Relaxed crystal structures

BeO (Pa-3), relaxed in r2SCAN:
{"group": "Pa-3", "cell": {"a": 4.762}, "sites": [["Be", "8c", 0.3379, 0.3379, 0.3379], ["O", "8c", 0.1506, 0.1506, 0.1506]]}

MgO (Pa-3), relaxed in r2SCAN:
{"group": "Pa-3", "cell": {"a": 5.623}, "sites": [["Mg", "8c", 0.3445, 0.3445, 0.3445], ["O", "8c", 0.1476, 0.1476, 0.1476]]}

BeO (Fm-3m), relaxed in r2SCAN:
{"group": "Fm-3m", "cell": {"a": 3.619}, "sites": [["Be", "4a", 0, 0, 0], ["O", "4b", 0.5, 0.5, 0.5]]}
